Relaxed crystal structures

LaOs2Si2 (I4/mmm), relaxed in r2SCAN+rVV10:
{"group": "I4/mmm", "cell": {"a": 4.223, "c": 9.966}, "sites": [["La", "2a", 0, 0, 0], ["Os", "4d", 0, 0.5, 0.25], ["Si", "4e", 0, 0, 0.3623]]}

LaRuRhSi2 (I-4m2), relaxed in r2SCAN+rVV10:
{"group": "I-4m2", "cell": {"a": 4.167, "c": 10.113}, "sites": [["La", "2a", 0, 0, 0], ["Ru", "2c", 0, 0.5, 0.25], ["Rh", "2d", 0, 0.5, 0.75], ["Si", "4e", 0, 0, 0.3652]]}

LaAu2Si2 (I4/mmm), relaxed in r2SCAN+rVV10:
{"group": "I4/mmm", "cell": {"a": 4.354, "c": 10.218}, "sites": [["La", "2a", 0, 0, 0], ["Au", "4d", 0, 0.5, 0.25], ["Si", "4e", 0, 0, 0.3846]]}

LaOsIrSi2 (I-4m2), relaxed in r2SCAN+rVV10:
{"group": "I-4m2", "cell": {"a": 4.178, "c": 10.096}, "sites": [["La", "2a", 0, 0, 0], ["Os", "2c", 0, 0.5, 0.25], ["Ir", "2d", 0, 0.5, 0.75], ["Si", "4e", 0, 0, 0.3668]]}

LaIrPtSi2 (I-4m2), relaxed in r2SCAN+rVV10:
{"group": "I-4m2", "cell": {"a": 4.095, "c": 10.422}, "sites": [["La", "2a", 0, 0, 0], ["Ir", "2c", 0, 0.5, 0.25], ["Pt", "2d", 0, 0.5, 0.75], ["Si", "4e", 0, 0, 0.38]]}

LaIrSi3 (I4mm), relaxed in LDA:
{"group": "I4mm", "cell": {"a": 4.233, "c": 9.752}, "sites": [["La", "2a", 0, 0, 0], ["Ir", "2a", 0, 0, 0.6548], ["Si", "2a", 0, 0, 0.4136], ["Si", "4b", 0, 0.5, 0.2635]]}

LaOsPtSi2 (I-4m2), relaxed in r2SCAN+rVV10:
{"group": "I-4m2", "cell": {"a": 4.134, "c": 10.365}, "sites": [["La", "2a", 0, 0, 0], ["Os", "2c", 0, 0.5, 0.25], ["Pt", "2d", 0, 0.5, 0.75], ["Si", "4e", 0, 0, 0.3727]]}

LaPd2Si2 (I4/mmm), relaxed in LDA:
{"group": "I4/mmm", "cell": {"a": 4.216, "c": 9.812}, "sites": [["La", "2a", 0, 0, 0], ["Pd", "4d", 0, 0.5, 0.25], ["Si", "4e", 0, 0, 0.3783]]}

LaPdCuSi2 (I-4m2), relaxed in LDA:
{"group": "I-4m2", "cell": {"a": 4.138, "c": 9.842}, "sites": [["La", "2a", 0, 0, 0], ["Pd", "2c", 0, 0.5, 0.25], ["Cu", "2d", 0, 0.5, 0.75], ["Si", "4e", 0, 0, 0.378]]}

LaPd2Si2 (I4/mmm), relaxed in r2SCAN+rVV10:
{"group": "I4/mmm", "cell": {"a": 4.282, "c": 9.879}, "sites": [["La", "2a", 0, 0, 0], ["Pd", "4d", 0, 0.5, 0.25], ["Si", "4e", 0, 0, 0.3787]]}
